Relaxed point defects in AlAs (P63mc)

Each is one defect in a periodic cell, named by the atoms that it adds and removes. Nearby atoms may have rearranged, and its site needn't be the most stable one. Unless it was free, the lattice is the bulk crystal's, which may come from another functional.

One As vacancy (Al24As23, charge +3), relaxed in r2SCAN:
47
Lattice="8.0137 0 -6.5855 -4.0068 6.94 -6.5855 4.0068 6.94 6.5855" pbc="T T T"
Al 4.018 4.605 -9.824
Al 1.556 7.837 -9.712
As 3.98 4.623 -7.389
As 1.976 8.077 -7.375
As 6.008 8.089 -7.384
Al 1.977 5.748 -6.559
Al 5.966 5.762 -6.586
Al 3.991 9.251 -6.637
Al 6.024 12.703 -6.586
As 4.003 2.369 -4.154
As 4.016 9.267 -4.179
As -2.02 5.747 -4.149
As 2.015 5.803 -4.109
As 5.966 5.81 -4.136
As 0.047 9.307 -4.134
As 8.008 9.257 -4.113
As 6.044 12.682 -4.137
Al 0.027 4.65 -3.304
Al 2.052 8.113 -3.289
Al 5.994 8.138 -3.289
Al 4.006 11.541 -3.285
Al 3.996 4.652 -3.244
Al 0.036 11.587 -3.238
Al 8.022 5.169 -3.129
Al -1.535 7.843 -3.129
As 2.052 1.116 -0.826
As 4 4.628 -0.81
As 7.995 4.642 -0.799
As -0.015 4.682 -0.823
As 1.999 8.102 -0.826
As 5.979 8.089 -0.827
As 9.942 8.058 -0.837
As -0.013 11.548 -0.804
As 3.999 11.545 -0.824
Al -0.014 2.302 -0.716
Al 3.994 2.343 0.004
Al 2.014 5.797 -0.03
Al 5.975 5.798 0.024
Al 0.012 9.248 0.021
Al 3.993 9.244 0.013
Al 7.966 9.256 -0.029
Al 1.996 12.681 -0.027
As 2.069 5.782 2.431
As 6.026 5.779 2.474
As 4.022 9.259 2.506
Al 1.99 8.104 3.267
Al 6.034 8.081 3.279

One As vacancy (Al24As23, charge -3), loosely relaxed in r2SCAN:
47
Lattice="8.0137 0 -6.5855 -4.0068 6.94 -6.5855 4.0068 6.94 6.5855" pbc="T T T"
Al 3.992 4.67 -9.915
Al 5.652 8.072 -9.863
As 2.041 8.141 -7.526
As 3.983 4.623 -7.424
As 5.982 8.069 -7.364
Al 3.998 2.308 -6.562
Al -2.014 5.793 -6.592
Al 5.997 5.762 -6.556
Al 2.009 5.868 -6.6
Al 0.019 9.193 -6.584
Al 7.966 9.238 -6.577
Al 3.961 9.236 -6.51
Al 5.987 12.728 -6.54
Al 7.838 2.188 -6.365
As 4.254 2.28 -4.117
As -1.963 5.741 -4.121
As 1.991 5.789 -4.107
As 5.985 5.824 -4.09
As -0.159 9.203 -4.092
As 7.993 9.273 -4.122
As 6.129 12.997 -4.102
As 3.968 9.343 -4.04
Al 7.172 1.82 -3.832
Al 9.97 7.997 -3.363
Al 2.137 1.202 -3.3
Al 7.806 4.313 -3.259
Al -0.007 4.569 -3.283
Al 4.009 4.59 -3.33
Al 1.917 8.12 -3.275
Al 5.973 8.122 -3.291
Al 4.115 11.715 -3.319
As 9.936 8.041 -0.941
As 1.941 1.178 -0.813
As -0.054 4.525 -0.806
As 3.979 4.6 -0.824
As 8 4.615 -0.767
As 1.962 8.059 -0.796
As 5.986 8.086 -0.82
As -0.022 11.556 -0.833
As 4.013 11.583 -0.834
Al 1.941 5.701 0.01
Al 5.99 5.761 0.017
Al 3.988 9.25 -0.009
As 1.867 5.633 2.475
As 5.998 5.799 2.49
As 4.04 9.186 2.455
Al 3.96 4.597 3.278

One As vacancy (Al24As23, charge +1), relaxed in r2SCAN:
47
Lattice="8.0137 0 -6.5855 -4.0068 6.94 -6.5855 4.0068 6.94 6.5855" pbc="T T T"
Al 5.989 8.11 -9.9
As 3.977 4.606 -7.422
As 2.029 8.105 -7.445
As 5.972 8.12 -7.438
Al 1.991 5.782 -6.603
Al 5.969 5.782 -6.632
Al 8.003 9.249 -6.599
Al 3.992 9.259 -6.55
Al 6.01 12.694 -6.615
Al 7.996 2.301 -6.533
As 6.002 5.776 -4.168
As -0.022 9.282 -4.154
As 6.041 12.749 -4.152
As 4.05 2.327 -4.111
As -2.023 5.786 -4.104
As 1.985 5.803 -4.128
As 8.018 9.229 -4.127
As 4.001 9.281 -4.101
Al 2.017 1.159 -3.261
Al 6.093 1.193 -3.34
Al 0.009 4.613 -3.27
Al 8.007 4.639 -3.317
Al 3.994 4.65 -3.311
Al 1.978 8.104 -3.283
Al 6.016 8.095 -3.287
Al 10.026 8.087 -3.273
Al 8.002 11.54 -3.299
Al 0.037 11.571 -3.291
Al 4.02 11.599 -3.28
As 7.998 4.604 -0.858
As 2 1.149 -0.773
As -0.006 4.617 -0.774
As 3.998 4.638 -0.849
As 1.984 8.092 -0.826
As 5.994 8.09 -0.83
As 10.001 8.092 -0.781
As 0.007 11.558 -0.832
As 4.001 11.561 -0.824
Al 4.019 2.332 -0.038
Al 2.009 5.787 -0.001
Al 5.994 5.782 -0.018
Al 3.994 9.244 -0.003
Al 7.981 9.246 0.011
Al 2.004 12.7 0.015
As 2.031 5.753 2.464
As 6.029 5.797 2.454
As 4.028 9.239 2.468

One As vacancy (Al24As23, charge -1), relaxed in r2SCAN:
47
Lattice="8.0137 0 -6.5855 -4.0068 6.94 -6.5855 4.0068 6.94 6.5855" pbc="T T T"
As 5.938 8.112 -7.647
As 3.992 4.609 -7.445
As 2.069 8.117 -7.424
Al 5.997 5.798 -6.666
Al 7.944 9.22 -6.658
Al 4.052 2.311 -6.576
Al 2.003 5.788 -6.605
Al 4.042 9.252 -6.54
Al 6.012 12.75 -6.539
As 5.955 5.847 -4.18
As -0.029 9.273 -4.165
As 4.041 2.376 -4.119
As -1.979 5.73 -4.128
As 1.929 5.816 -4.118
As 4.018 9.333 -4.079
As 8.001 9.251 -4.148
As 6.084 13.013 -4.077
Al -2.254 8.171 -3.768
Al 2.054 1.152 -3.319
Al 6.324 1.725 -3.287
Al 3.957 4.702 -3.34
Al 9.99 8.013 -3.254
Al 1.971 8.13 -3.286
Al 6.009 8.116 -3.278
Al 7.977 11.601 -3.343
Al 4.078 11.689 -3.307
Al 7.668 4.285 -3.235
Al -0.004 4.547 -3.206
As 2.108 1.086 -0.871
As 3.989 4.648 -0.853
As 8.013 4.627 -0.776
As 1.979 8.063 -0.812
As 6.044 8.076 -0.812
As 4.039 11.523 -0.845
As -0.013 11.56 -0.823
As 0.001 4.465 -0.693
As 10.122 8.125 -0.743
Al 4.067 2.323 -0.046
Al 6.001 5.76 0.01
Al 4.016 9.213 -0.005
Al 2.042 12.653 -0.012
Al 1.962 5.739 0.053
Al 0.237 2.084 0.381
As 1.825 5.626 2.533
As 5.992 5.78 2.473
As 4.01 9.187 2.468
Al 3.946 4.628 3.289

One As vacancy (Al24As23, charge +2, atomic moments summing to 0.2 μB), relaxed in r2SCAN:
47
Lattice="8.0137 0 -6.5855 -4.0068 6.94 -6.5855 4.0068 6.94 6.5855" pbc="T T T"
Al 1.891 8.024 -9.803
As 3.976 4.618 -7.41
As 1.999 8.092 -7.385
As 5.986 8.1 -7.385
Al 1.983 5.766 -6.573
Al 5.958 5.769 -6.596
Al 8.011 9.245 -6.575
Al 3.989 9.252 -6.566
Al 6.026 12.693 -6.585
As 4.044 2.346 -4.132
As -2.025 5.778 -4.129
As 2.009 5.805 -4.116
As 5.993 5.791 -4.139
As 8.009 9.247 -4.118
As -0.001 9.286 -4.133
As 4.005 9.277 -4.115
As 6.042 12.726 -4.13
Al 2.042 1.146 -3.306
Al 0.016 4.649 -3.308
Al 4 4.647 -3.279
Al 2.007 8.108 -3.276
Al 6.007 8.117 -3.277
Al 8.015 11.547 -3.275
Al 0.032 11.576 -3.269
Al 4.017 11.577 -3.272
Al 8.015 4.857 -3.202
Al -1.842 8.008 -3.208
As 2.049 1.119 -0.825
As 4.002 4.631 -0.831
As 8.001 4.622 -0.8
As -0.015 4.674 -0.821
As 1.989 8.094 -0.817
As 5.991 8.09 -0.817
As 9.951 8.059 -0.831
As -0.006 11.547 -0.823
As 3.997 11.556 -0.815
Al -0.014 2.3 -0.537
Al 4.007 2.342 -0.005
Al 2.018 5.786 -0.015
Al 5.986 5.789 0.01
Al 3.993 9.244 0.008
Al 7.975 9.262 -0.004
Al 1.99 12.684 -0.004
As 2.04 5.757 2.445
As 6.027 5.781 2.466
As 4.027 9.249 2.49
Al 1.99 8.084 3.271

One As vacancy (Al24As23, charge -2, atomic moments summing to 0.4 μB), loosely relaxed in r2SCAN:
47
Lattice="8.0137 0 -6.5855 -4.0068 6.94 -6.5855 4.0068 6.94 6.5855" pbc="T T T"
Al 5.66 8.083 -10.037
As 2.078 8.147 -7.545
As 5.963 8.092 -7.478
As 3.987 4.615 -7.433
Al 4.016 2.311 -6.562
Al 5.993 5.783 -6.602
Al 2.014 5.851 -6.624
Al 0.047 9.223 -6.629
Al 7.96 9.231 -6.61
Al 3.993 9.252 -6.523
Al 5.998 12.726 -6.538
Al 7.968 2.136 -6.28
As 4.219 2.316 -4.11
As -1.973 5.72 -4.125
As 1.965 5.799 -4.123
As 5.969 5.851 -4.131
As -0.135 9.222 -4.14
As 8 9.249 -4.134
As 3.974 9.338 -4.059
As 6.117 12.98 -4.094
Al 6.86 1.786 -3.593
Al 2.122 1.181 -3.298
Al 3.994 4.641 -3.339
Al 9.989 8.001 -3.316
Al 1.921 8.12 -3.28
Al 5.98 8.129 -3.285
Al 7.99 11.586 -3.335
Al 4.096 11.701 -3.318
Al 7.741 4.331 -3.241
Al -0.003 4.558 -3.244
As 10.002 8.068 -0.858
As 1.996 1.148 -0.813
As 3.985 4.624 -0.841
As 8.001 4.63 -0.762
As 1.969 8.059 -0.802
As 6.007 8.09 -0.817
As -0.015 11.556 -0.832
As 4.029 11.565 -0.84
As -0.035 4.497 -0.746
Al 1.952 5.715 0.031
Al 5.991 5.771 0.018
Al 4 9.24 -0.006
Al 2.016 12.698 -0.011
As 1.849 5.632 2.503
As 5.993 5.792 2.487
As 4.044 9.187 2.463
Al 3.951 4.603 3.28

One As vacancy (Al24As23, charge -4, atomic moments summing to 0.4 μB), loosely relaxed in r2SCAN:
47
Lattice="8.0137 0 -6.5855 -4.0068 6.94 -6.5855 4.0068 6.94 6.5855" pbc="T T T"
Al 5.483 8.334 -10.017
Al 4.014 4.684 -9.922
As 2.019 8.128 -7.504
As 3.993 4.626 -7.428
As 5.969 8.085 -7.439
Al 4.022 2.302 -6.57
Al -2.025 5.806 -6.567
Al 6.012 5.794 -6.565
Al 2.006 5.854 -6.599
Al 0.007 9.196 -6.581
Al 7.949 9.233 -6.588
Al 3.975 9.235 -6.536
Al 7.932 2.257 -6.086
As 4.174 2.285 -4.112
As 2.01 5.786 -4.109
As 6.077 5.757 -4.094
As -1.984 5.856 -4.102
As -0.131 9.22 -4.1
As 3.994 9.29 -4.059
As 8.021 9.275 -4.117
As 6.078 12.908 -4.103
Al 6.85 1.656 -3.677
Al 7.952 4.049 -3.424
Al 2.094 1.201 -3.278
Al -0.031 4.623 -3.276
Al 4.048 4.608 -3.337
Al 9.998 8.022 -3.307
Al 1.936 8.12 -3.296
Al 6.01 8.072 -3.308
Al 4.09 11.655 -3.315
As 10.025 8.087 -0.86
As 1.923 1.191 -0.795
As -0.045 4.527 -0.797
As 3.989 4.606 -0.836
As 8.008 4.59 -0.85
As 1.965 8.07 -0.811
As 5.998 8.083 -0.823
As -0.02 11.561 -0.837
As 4.001 11.578 -0.826
Al 1.95 5.72 0.008
Al 6.024 5.742 -0.008
Al 9.971 5.781 0.022
Al 3.988 9.245 -0.002
As 1.901 5.677 2.473
As 6.012 5.799 2.477
As 4.021 9.23 2.464
Al 3.977 4.61 3.259

One Al vacancy (Al23As24, charge -3), relaxed in r2SCAN:
47
Lattice="8.0137 0 -6.5855 -4.0068 6.94 -6.5855 4.0068 6.94 6.5855" pbc="T T T"
Al 4.033 4.658 -9.891
Al 5.923 8.159 -9.87
As 4.017 4.606 -7.414
As 1.981 8.08 -7.396
As 6 8.08 -7.389
Al 6.102 5.731 -6.629
Al 2.006 5.762 -6.596
Al -2.003 5.884 -6.636
Al 3.989 9.24 -6.597
Al 7.997 9.265 -6.597
As 8.033 2.321 -4.267
As 4.039 2.302 -4.142
As -1.978 5.824 -4.14
As 2.018 5.781 -4.122
As 6.058 5.769 -4.127
As -0.016 9.253 -4.127
As 4.022 9.263 -4.117
As 8.041 9.267 -4.124
As 6.03 12.767 -4.128
Al 6.123 1.233 -3.293
Al 8.043 4.516 -3.286
Al 4.04 4.617 -3.305
Al 1.998 8.108 -3.299
Al 6.036 8.085 -3.3
Al 4.034 11.595 -3.299
Al 2.047 1.176 -3.193
Al -0.005 4.659 -3.198
Al 10.026 8.079 -3.202
As 1.843 1.233 -0.78
As -0.012 4.453 -0.786
As 3.973 4.602 -0.827
As 7.997 4.621 -0.804
As 1.992 8.095 -0.827
As 5.981 8.09 -0.829
As 10.127 8.162 -0.788
As -0.019 11.588 -0.827
As 3.99 11.551 -0.828
Al 1.889 5.733 -0.052
Al 8.076 9.175 -0.054
Al 3.907 2.231 -0.044
Al 5.979 5.764 -0.008
Al 9.979 5.88 -0.045
Al 3.987 9.245 0.031
As 1.99 5.787 2.442
As 6.016 5.806 2.466
As 4.023 9.266 2.487
Al 4 4.636 3.282

One Al vacancy (Al23As24, charge -2, atomic moments summing to 0.5 μB), relaxed in r2SCAN:
47
Lattice="8.0137 0 -6.5855 -4.0068 6.94 -6.5855 4.0068 6.94 6.5855" pbc="T T T"
Al 4.045 4.656 -9.886
Al 5.917 8.151 -9.875
Al 2.106 8.172 -9.849
As 4.024 4.65 -7.411
As 1.951 8.109 -7.379
As 5.991 8.099 -7.394
Al 4.045 2.333 -6.573
Al 2.001 5.785 -6.588
Al 6.105 5.762 -6.622
Al -1.992 5.862 -6.631
Al 3.987 9.258 -6.585
Al 6.038 12.732 -6.57
As 8.01 2.309 -4.273
As 4.037 2.311 -4.107
As -1.981 5.823 -4.143
As 2.016 5.784 -4.121
As 6.051 5.777 -4.122
As -0.024 9.246 -4.125
As 4.023 9.264 -4.11
As 8.042 9.267 -4.122
As 6.036 12.765 -4.098
Al 8.029 4.519 -3.299
Al 4.034 4.634 -3.295
Al 1.996 8.104 -3.301
Al 6.039 8.086 -3.3
Al 4.03 11.59 -3.293
Al 2.04 1.156 -3.207
Al -0.007 4.677 -3.201
As 10.015 8.079 -0.863
As 1.806 1.207 -0.795
As -0.041 4.439 -0.791
As 3.971 4.612 -0.822
As 8.013 4.643 -0.816
As 2.012 8.072 -0.829
As 6.027 8.085 -0.827
As 0.014 11.554 -0.832
As 4.003 11.558 -0.829
Al 1.885 5.719 -0.053
Al 3.872 2.257 -0.028
Al 5.991 5.764 0.001
Al 0 9.24 -0.015
Al 4.015 9.248 0.008
As 1.99 5.774 2.443
As 6.017 5.794 2.464
As 4.06 9.291 2.463
Al 4.002 4.624 3.276
Al 2.06 8.097 3.264

One interstitial As atom (Al24As25, charge +1), loosely relaxed in r2SCAN:
49
Lattice="8.0137 0 -6.5855 -4.0068 6.94 -6.5855 4.0068 6.94 6.5855" pbc="T T T"
As 4.205 7.957 -11.185
Al 4.094 4.633 -9.831
Al 1.873 8.031 -9.82
As 4.042 4.647 -7.372
As 2.015 8.102 -7.388
As 6.024 8.121 -7.386
Al 4.001 2.337 -6.569
Al 2.027 5.78 -6.562
Al 4.015 9.269 -6.589
Al 6.037 12.733 -6.557
Al -1.971 5.774 -6.52
Al 6.036 5.811 -6.548
As 7.039 3.084 -4.564
As 3.958 2.361 -4.093
As -1.832 5.653 -4.065
As 2.062 5.806 -4.103
As 6.001 5.991 -4.088
As 0.044 9.288 -4.1
As 3.995 9.304 -4.127
As 8.019 9.297 -4.12
As 6.025 12.667 -4.082
Al 0.147 4.546 -3.271
Al 4.07 4.699 -3.267
Al 2.034 8.113 -3.258
Al 9.984 8.086 -3.332
Al 7.996 4.878 -3.203
Al -1.791 7.948 -3.214
Al 5.996 8.249 -3.245
Al 0.037 11.593 -3.244
Al 3.989 11.563 -3.229
As 9.919 8.054 -0.899
As 2.056 1.152 -0.787
As 4.045 4.648 -0.811
As 8.026 4.644 -0.783
As 0.042 4.664 -0.813
As 2.007 8.107 -0.797
As 6.003 8.127 -0.795
As 0.027 11.597 -0.79
As 4.026 11.564 -0.781
Al -0.081 2.277 -0.245
Al 4.035 2.352 0.025
Al 2.048 5.788 0.009
Al 6.026 5.815 0.025
Al 0.01 9.282 0.015
Al 4.007 9.254 0.037
As 2.051 5.776 2.46
As 6.036 5.786 2.488
As 4.029 9.201 2.499
Al 6.008 8.063 3.331

One interstitial As atom (Al24As25, charge +3), relaxed in r2SCAN:
49
Lattice="8.0137 0 -6.5855 -4.0068 6.94 -6.5855 4.0068 6.94 6.5855" pbc="T T T"
As 4.047 7.015 -9
As 2.008 8.081 -7.45
As 3.974 4.667 -7.435
As 5.964 8.058 -7.448
Al 1.917 5.753 -6.554
Al 6.041 5.729 -6.54
Al 3.991 9.31 -6.536
As 3.902 2.432 -4.187
As 8.024 9.148 -4.184
As 0.18 9.361 -4.198
As 8.053 2.313 -4.093
As -1.981 5.811 -4.105
As 1.975 5.819 -4.116
As 6.031 5.774 -4.106
As 4.061 9.281 -4.105
As 6.023 12.761 -4.099
Al 5.832 1.283 -3.386
Al -1.755 8.218 -3.41
Al 8.018 11.399 -3.37
Al 1.978 1.192 -3.302
Al 3.993 4.706 -3.297
Al 2.079 8.108 -3.295
Al 6.015 8.078 -3.293
Al 0.036 4.603 -3.231
Al 8.038 4.671 -3.222
Al 3.984 11.585 -3.24
As 3.999 4.673 -0.851
As 1.994 8.06 -0.85
As 2.015 1.158 -0.836
As 0.002 4.591 -0.784
As 7.992 4.649 -0.783
As 5.97 8.108 -0.849
As 9.99 8.094 -0.838
As 3.949 11.54 -0.792
As -0.029 11.576 -0.841
Al 3.962 2.393 -0.054
Al -0.01 2.262 -0.038
Al 1.988 5.767 0.017
Al 5.99 5.813 0.012
Al 10.009 5.797 -0.021
Al 3.973 9.233 0.012
Al 7.974 9.206 -0.049
Al 0.069 9.284 -0.046
Al 1.964 12.737 -0.027
As 2.02 5.758 2.466
As 6.051 5.845 2.464
As 3.986 9.27 2.465
Al 4.058 4.705 3.285
Al 2.032 8.061 3.283

One interstitial As atom (Al24As25, charge -1), loosely relaxed in r2SCAN:
49
Lattice="8.0137 0 -6.5855 -4.0068 6.94 -6.5855 4.0068 6.94 6.5855" pbc="T T T"
As 4.702 6.27 -10.965
Al 2.06 8.068 -9.858
As 3.929 4.579 -7.363
As 1.951 8.043 -7.385
As 5.96 8.072 -7.444
Al 5.953 5.77 -6.619
Al 3.953 9.23 -6.608
Al 7.952 9.243 -6.612
Al 7.986 2.291 -6.502
Al 1.903 5.728 -6.538
Al -2.093 5.817 -6.521
Al -0.033 9.242 -6.547
Al 5.967 12.683 -6.536
As -0.815 6.258 -4.403
As 4.056 2.325 -4.086
As 7.993 2.481 -4.054
As 2.177 5.758 -4.082
As 6.031 5.86 -4.149
As 7.99 9.23 -4.129
As 3.961 9.258 -4.14
As 0.016 9.413 -4.1
As 5.759 12.682 -4.08
Al 2.03 1.217 -3.27
Al 4.139 4.619 -3.265
Al 7.984 4.753 -3.272
Al 1.957 8.096 -3.312
Al 5.97 8.138 -3.289
Al -2.003 8.155 -3.316
Al 3.815 11.534 -3.272
Al 0.214 4.529 -3.197
Al 10.015 8.135 -3.247
Al 7.715 11.446 -3.207
As 1.965 1.184 -0.828
As -0.04 4.595 -0.777
As 3.979 4.62 -0.812
As 7.954 4.629 -0.814
As 1.945 8.076 -0.838
As 5.96 8.095 -0.819
As 9.988 8.073 -0.777
As 3.893 11.531 -0.832
As -0.06 11.551 -0.847
Al 1.961 5.777 0.008
Al 5.958 5.784 0.023
Al 3.943 9.241 -0.005
Al 7.976 9.221 0.045
As 1.974 5.855 2.474
As 5.934 5.87 2.476
As 4.015 9.234 2.464
Al 3.968 4.732 3.297

One interstitial As atom (Al24As25, charge -3), loosely relaxed in r2SCAN:
49
Lattice="8.0137 0 -6.5855 -4.0068 6.94 -6.5855 4.0068 6.94 6.5855" pbc="T T T"
As 3.976 6.921 -11.546
Al 4 4.861 -10.065
Al 2.212 7.983 -10.063
Al 5.824 7.986 -10.063
As 4.006 4.65 -7.522
As 2.032 8.057 -7.524
As 5.966 8.072 -7.515
Al 1.976 5.736 -6.669
Al 6.041 5.769 -6.663
Al 0.039 9.214 -6.657
Al 7.953 9.233 -6.654
Al 3.983 9.274 -6.663
Al 8.042 2.184 -6.37
Al -2.139 5.817 -6.362
Al 6.081 12.8 -6.346
As 4.124 2.275 -4.184
As 2.152 5.72 -4.181
As 6.049 5.914 -4.17
As -0.076 9.194 -4.182
As 3.893 9.188 -4.171
As 8.01 9.373 -4.181
As 8.051 2.766 -3.953
As -1.602 5.585 -3.948
As 5.6 12.497 -3.931
Al 4.148 4.603 -3.349
Al 1.935 8.017 -3.346
Al 5.989 8.211 -3.342
Al 0.319 4.483 -3.188
Al 8.057 4.977 -3.19
Al 3.695 11.39 -3.172
As 2.047 1.134 -0.868
As 4.029 4.62 -0.869
As 1.972 8.066 -0.863
As 5.982 8.114 -0.858
As 10.003 8.134 -0.87
As -0.054 11.534 -0.866
As 0.063 4.52 -0.751
As 8.063 4.727 -0.752
As 3.862 11.548 -0.736
Al 8.017 9.292 -0.073
Al 2.002 5.766 0.004
Al 6.011 5.783 0.002
Al 3.976 9.246 0.01
As 5.878 5.732 2.457
As 2.046 5.954 2.454
As 4.132 9.196 2.464
Al 3.902 4.58 3.274
Al 6.126 8.033 3.276
Al 2.026 8.247 3.278

One interstitial As atom (Al24As25, charge +2, atomic moments summing to 0.5 μB), loosely relaxed in r2SCAN:
49
Lattice="8.0137 0 -6.5855 -4.0068 6.94 -6.5855 4.0068 6.94 6.5855" pbc="T T T"
As 4.021 7.054 -8.999
As 3.977 4.681 -7.451
As 5.943 8.058 -7.425
As 1.854 8.167 -7.365
Al 7.972 2.257 -6.618
Al 1.928 5.809 -6.575
Al 3.925 9.283 -6.551
Al 6.038 5.727 -6.55
As 3.92 2.418 -4.178
As -1.846 5.722 -4.202
As 8.016 9.2 -4.177
As 8.047 2.299 -4.088
As 2.027 5.821 -4.127
As 6.061 5.76 -4.105
As 0.101 9.35 -4.123
As 4.054 9.258 -4.116
As 6.053 12.783 -4.106
Al -1.793 8.077 -3.406
Al 8.12 11.489 -3.401
Al 2 1.17 -3.297
Al 5.835 1.283 -3.276
Al 0.103 4.568 -3.278
Al 4.02 4.694 -3.287
Al 2.052 8.117 -3.3
Al 6.026 8.076 -3.304
Al 4.036 11.564 -3.278
Al 8.062 4.652 -3.218
As 5.967 8.094 -0.854
As 9.956 8.114 -0.851
As 1.976 1.157 -0.831
As 0.004 4.585 -0.81
As 8.003 4.641 -0.775
As 3.977 4.682 -0.834
As 1.965 8.088 -0.85
As 4.001 11.53 -0.843
As -0.019 11.6 -0.833
Al 2.025 12.715 -0.07
Al 3.884 2.413 0.03
Al 1.973 5.791 0.01
Al 5.988 5.8 0.015
Al 10.015 5.821 -0.016
Al 3.972 9.232 -0.005
Al 7.949 9.235 -0.046
Al 0.025 9.301 -0.043
As 4.014 9.229 2.449
As 2.024 5.777 2.466
As 6.067 5.812 2.471
Al 4.05 4.702 3.302
Al 2.018 8.086 3.269

One interstitial As atom (Al24As25, charge -2, atomic moments summing to 0.5 μB), loosely relaxed in r2SCAN:
49
Lattice="8.0137 0 -6.5855 -4.0068 6.94 -6.5855 4.0068 6.94 6.5855" pbc="T T T"
As 4.034 6.963 -11.502
Al 3.985 4.819 -9.996
Al 2.162 7.987 -10
Al 5.87 8.013 -10.036
As 4.007 4.651 -7.488
As 2.036 8.066 -7.493
As 5.981 8.09 -7.507
Al 1.976 5.743 -6.654
Al 6.035 5.788 -6.658
Al 3.997 9.277 -6.652
Al 4.022 2.345 -6.644
Al 0.046 9.237 -6.644
Al 7.972 9.24 -6.636
Al 8.065 2.237 -6.455
Al -2.078 5.824 -6.438
Al 6.1 12.806 -6.377
As 4.111 2.285 -4.175
As 2.092 5.719 -4.17
As 6.009 5.915 -4.172
As -0.059 9.211 -4.172
As 3.906 9.18 -4.168
As 8.013 9.354 -4.162
As 8.032 2.708 -4.006
As -1.664 5.599 -3.985
As 5.629 12.51 -3.962
Al 4.104 4.611 -3.343
Al 1.94 8.02 -3.335
Al 5.992 8.203 -3.328
Al 0.258 4.443 -3.223
Al 7.99 4.938 -3.201
Al 3.709 11.394 -3.195
As 2.065 1.154 -0.875
As 4.027 4.629 -0.867
As 1.978 8.071 -0.858
As 6.002 8.112 -0.852
As 10.023 8.132 -0.86
As 0.046 4.56 -0.79
As 8.07 4.718 -0.765
As -0.029 11.548 -0.849
As 3.898 11.535 -0.758
Al 2.003 5.769 -0.002
Al 6.016 5.783 -0.003
Al 3.987 9.233 0.004
As 5.886 5.741 2.455
As 2.006 5.894 2.458
As 4.113 9.156 2.456
Al 3.909 4.594 3.285
Al 6.124 8.038 3.27
Al 2.015 8.195 3.28

One interstitial Al atom (Al25As24, charge +3), relaxed in r2SCAN:
49
Lattice="8.0137 0 -6.5855 -4.0068 6.94 -6.5855 4.0068 6.94 6.5855" pbc="T T T"
Al 4.036 6.971 -12
Al 4.057 4.559 -9.811
As 4.04 4.609 -7.383
As 1.983 8.088 -7.383
As 6.02 8.127 -7.383
Al 2.056 5.789 -6.58
Al 5.995 5.82 -6.574
Al 3.997 9.22 -6.578
Al 3.995 2.3 -6.529
Al -0.001 9.272 -6.537
As -2.024 5.843 -4.154
As 6.122 12.776 -4.153
As 4 2.344 -4.077
As 8.035 2.278 -4.149
As 2.046 5.833 -4.134
As 6.016 5.794 -4.126
As 8.057 9.236 -4.085
As 0.064 9.294 -4.087
As 4.069 9.26 -4.132
Al 2.005 1.174 -3.283
Al 0.104 4.637 -3.328
Al 4.022 4.654 -3.268
Al 8.035 4.717 -3.319
Al 2.059 8.13 -3.275
Al 6.051 8.098 -3.273
Al 3.999 11.543 -3.331
Al 5.966 1.218 -3.224
Al -1.901 8.166 -3.225
As 7.931 4.566 -0.871
As -0.001 4.752 -0.877
As 4.126 11.526 -0.881
As 1.97 1.147 -0.774
As 3.983 4.618 -0.818
As 2.028 8.129 -0.823
As 6.043 8.075 -0.821
As 10.045 8.077 -0.78
As 0.02 11.585 -0.792
Al -0.013 2.487 -0.103
Al 9.907 5.693 -0.1
Al 2.151 12.639 -0.107
Al 2.033 5.828 -0.002
Al 5.972 5.781 -0.001
Al 0.031 9.24 0.047
Al 4.047 9.221 -0.004
As 2.045 5.79 2.463
As 6.057 5.819 2.463
As 4.028 9.279 2.463
Al 4.055 4.668 3.291
Al 2.058 8.094 3.297

One interstitial Al atom (Al25As24, charge +1), loosely relaxed in r2SCAN:
49
Lattice="8.0137 0 -6.5855 -4.0068 6.94 -6.5855 4.0068 6.94 6.5855" pbc="T T T"
Al 4 6.937 -11.925
As 4.002 4.619 -7.403
As 1.987 8.074 -7.405
As 5.991 8.099 -7.409
Al 2 5.768 -6.587
Al 5.99 5.793 -6.591
Al 3.981 9.231 -6.587
Al 8.011 9.225 -6.586
As 4.015 2.343 -4.123
As 8.031 2.359 -4.123
As -1.959 5.777 -4.116
As 2.028 5.8 -4.129
As 6.013 5.812 -4.133
As 4.027 9.248 -4.13
As 8.028 9.242 -4.127
As 0.05 9.267 -4.125
As 5.992 12.71 -4.109
Al 2.033 1.164 -3.293
Al 5.983 1.191 -3.263
Al 0.08 4.611 -3.277
Al 4.025 4.65 -3.285
Al 8.003 4.702 -3.278
Al -1.935 8.137 -3.27
Al 2.036 8.099 -3.281
Al 6.024 8.108 -3.279
Al 3.96 11.528 -3.268
Al 8.033 11.52 -3.262
As 2.01 1.16 -0.824
As 3.985 4.626 -0.823
As 7.94 4.591 -0.835
As -0.009 4.68 -0.833
As 2.004 8.091 -0.821
As 6.003 8.079 -0.818
As 9.993 8.094 -0.829
As -0.023 11.532 -0.835
As 4.032 11.519 -0.822
Al -0.011 2.383 -0.064
Al 9.94 5.733 -0.059
Al 2.04 12.675 -0.062
Al 4.012 2.32 0
Al 2 5.788 0.01
Al 5.974 5.774 0.014
Al 4.006 9.223 0.017
Al 7.99 9.248 0.005
As 2.014 5.788 2.473
As 6.015 5.791 2.476
As 4.035 9.256 2.48
Al 4.015 4.631 3.288
Al 2.023 8.103 3.284
